Relaxed surfaces of Co2MnFe (Fm-3m)

Miller indices refer to the conventional cell with roughly a = 5.7 Å. A slab's termination, or an adsorbate's site, needn't be the most stable one. Unless it was free, the lattice is the bulk crystal's, which may come from another functional.

A (110) slab (12 Co, 6 Fe and 6 Mn atoms, net moment 58.4 μB), relaxed in r2SCAN:
24
Lattice="4.0215 0 0 0 5.6873 0 0 0 24.3337" pbc="T T F"
Mn 0 0 7.077
Co 2.011 1.453 7.114
Co 2.011 4.235 7.114
Fe 0 2.844 7.264
Fe 2.011 0 9.113
Co 0 1.412 9.142
Mn 2.011 2.844 9.144
Co 0 4.275 9.142
Mn 0 0 11.174
Co 2.011 1.417 11.152
Fe 0 2.844 11.166
Co 2.011 4.27 11.152
Fe 2.011 0 13.168
Co 0 1.427 13.181
Mn 2.011 2.844 13.16
Co 0 4.261 13.181
Mn 0 0 15.19
Co 2.011 1.432 15.192
Fe 0 2.844 15.221
Co 2.011 4.256 15.192
Fe 2.011 0 17.069
Co 0 1.391 17.22
Co 0 4.296 17.22
Mn 2.011 2.844 17.257

A (100) slab (8 Co, 4 Fe and 4 Mn atoms, net moment 39.7 μB), relaxed in r2SCAN with the first 8 atoms held:
16
Lattice="4.0215 0 0 0 4.0215 0 0 0 24.2327" pbc="T T F"
Fe 0 0 9.984
Mn 2.011 2.011 9.984
Co 2.011 0 11.405
Co 0 2.011 11.405
Mn 0 0 12.827
Fe 2.011 2.011 12.827
Co 2.011 0 14.249
Co 0 2.011 14.249
Mn 0 0 6.982
Fe 2.011 2.011 7.24
Co 2.011 0 8.489
Co 0 2.011 8.489
Fe 0 0 15.702
Mn 2.011 2.011 15.696
Co 2.011 0 17.06
Co 0 2.011 17.06

A (111) slab (8 Co, 4 Fe and 4 Mn atoms, net moment 39.3 μB), relaxed in r2SCAN with the first 6 atoms held:
16
Lattice="4.0215 0 0 -2.0107 3.4827 0 0 0 26.5933" pbc="T T F"
Co 2.011 1.161 11.244
Fe 0 0 12.065
Co 0 2.322 12.886
Mn 2.011 1.161 13.707
Co 0 0 14.528
Fe 0 2.322 15.349
Mn 0 0 7.064
Co 0 2.322 8.002
Fe 2.011 1.161 8.792
Co 0 0 9.555
Mn 0 2.322 10.424
Co 2.011 1.161 16.182
Mn 0 0 17.005
Co 0 2.322 17.912
Fe 2.011 1.161 18.558
Co 0 0 19.356

A (331) slab (32 Co, 16 Fe and 16 Mn atoms, net moment 157.7 μB), relaxed in r2SCAN:
64
Lattice="4.0215 0 0 0 17.5293 0 0 0 24.718" pbc="T T F"
Mn 0 0.005 7.113
Co 2.011 16.066 7.505
Co 0 7.433 7.567
Fe 2.011 6.033 7.899
Fe 0 14.778 7.909
Co 0 4.666 8.103
Co 2.011 13.391 8.095
Mn 2.011 3.232 8.343
Mn 0 11.941 8.379
Co 0 1.853 8.773
Co 2.011 10.545 8.762
Fe 2.011 0.443 9.124
Fe 0 9.23 9.196
Co 2.011 7.89 9.338
Co 0 16.619 9.409
Mn 0 6.479 9.739
Mn 2.011 15.203 9.761
Co 2.011 5.083 10.054
Co 0 13.811 10.073
Fe 0 3.697 10.363
Fe 2.011 12.43 10.364
Co 2.011 2.318 10.689
Co 0 11.08 10.728
Mn 2.011 9.698 11.046
Mn 0 0.941 11.056
Co 0 8.306 11.391
Co 2.011 17.072 11.374
Fe 2.011 6.914 11.702
Fe 0 15.669 11.718
Co 0 5.536 12.023
Co 2.011 14.283 12.044
Mn 2.011 4.153 12.346
Mn 0 12.915 12.372
Co 0 2.785 12.674
Co 2.011 11.532 12.695
Fe 2.011 1.399 13
Fe 0 10.154 13.016
Co 2.011 8.762 13.327
Co 0 17.526 13.344
Mn 0 7.37 13.672
Mn 2.011 16.127 13.662
Co 2.011 5.988 13.99
Co 0 14.75 14.029
Fe 0 4.638 14.354
Fe 2.011 13.371 14.355
Co 2.011 3.257 14.645
Co 0 11.985 14.664
Mn 0 1.865 14.957
Mn 2.011 10.589 14.979
Co 2.011 0.449 15.309
Co 0 9.178 15.38
Fe 2.011 7.838 15.522
Fe 0 16.625 15.594
Co 2.011 15.215 15.945
Co 0 6.523 15.956
Mn 2.011 5.127 16.339
Mn 0 13.836 16.375
Co 0 3.677 16.623
Co 2.011 12.402 16.615
Fe 2.011 2.29 16.809
Fe 0 11.035 16.819
Co 0 1.002 17.213
Co 2.011 9.635 17.151
Mn 2.011 17.063 17.605

A (210) slab (36 Co, 18 Fe and 18 Mn atoms, net moment 178.7 μB), relaxed in r2SCAN:
72
Lattice="5.6873 0 0 0 12.7171 0 0 0 25.7254" pbc="T T F"
Mn 0 0.114 7.054
Fe 2.844 12.702 7.26
Co 1.422 10.86 7.737
Co 4.265 10.86 7.737
Co 1.43 4.78 7.86
Co 4.258 4.78 7.86
Mn 2.844 2.626 8.285
Mn 0 8.849 8.312
Fe 0 2.619 8.476
Fe 2.844 8.948 8.466
Co 1.414 0.692 9.001
Co 4.274 0.692 9.001
Co 1.48 6.937 8.986
Co 4.207 6.937 8.986
Fe 0 11.451 9.629
Mn 0 5.109 9.747
Mn 2.844 11.461 9.658
Fe 2.844 5.076 9.755
Co 1.426 3.187 10.302
Co 4.261 3.187 10.302
Co 1.413 9.528 10.262
Co 4.274 9.528 10.262
Fe 2.844 1.278 10.946
Fe 0 7.626 10.932
Mn 2.844 7.624 10.943
Mn 0 1.273 10.961
Co 1.424 5.733 11.632
Co 4.263 5.733 11.632
Co 1.42 12.083 11.559
Co 4.267 12.083 11.559
Fe 0 3.819 12.249
Mn 0 10.169 12.197
Fe 2.844 10.164 12.194
Mn 2.844 3.82 12.252
Co 1.425 1.908 12.863
Co 4.262 1.908 12.863
Co 1.417 8.266 12.863
Co 4.27 8.266 12.863
Mn 0 6.363 13.528
Fe 2.844 6.368 13.531
Fe 0 12.713 13.476
Mn 2.844 12.713 13.473
Co 1.424 10.8 14.094
Co 4.263 10.8 14.094
Co 1.42 4.449 14.166
Co 4.267 4.449 14.166
Mn 0 2.542 14.764
Fe 2.844 2.537 14.779
Fe 0 8.906 14.793
Mn 2.844 8.909 14.783
Co 1.426 0.628 15.423
Co 4.261 0.628 15.423
Co 1.413 7.004 15.463
Co 4.274 7.004 15.463
Mn 0 11.424 15.978
Fe 2.844 11.456 15.971
Fe 0 5.081 16.097
Mn 2.844 5.071 16.067
Co 1.414 3.123 16.724
Co 4.274 3.123 16.724
Co 1.48 9.595 16.739
Co 4.207 9.595 16.739
Fe 0 1.196 17.249
Fe 2.844 7.584 17.259
Mn 2.844 1.189 17.441
Mn 0 7.683 17.413
Co 1.43 11.753 17.865
Co 4.258 11.753 17.865
Co 1.422 5.672 17.988
Co 4.265 5.672 17.988
Fe 2.844 3.83 18.466
Mn 0 3.701 18.671
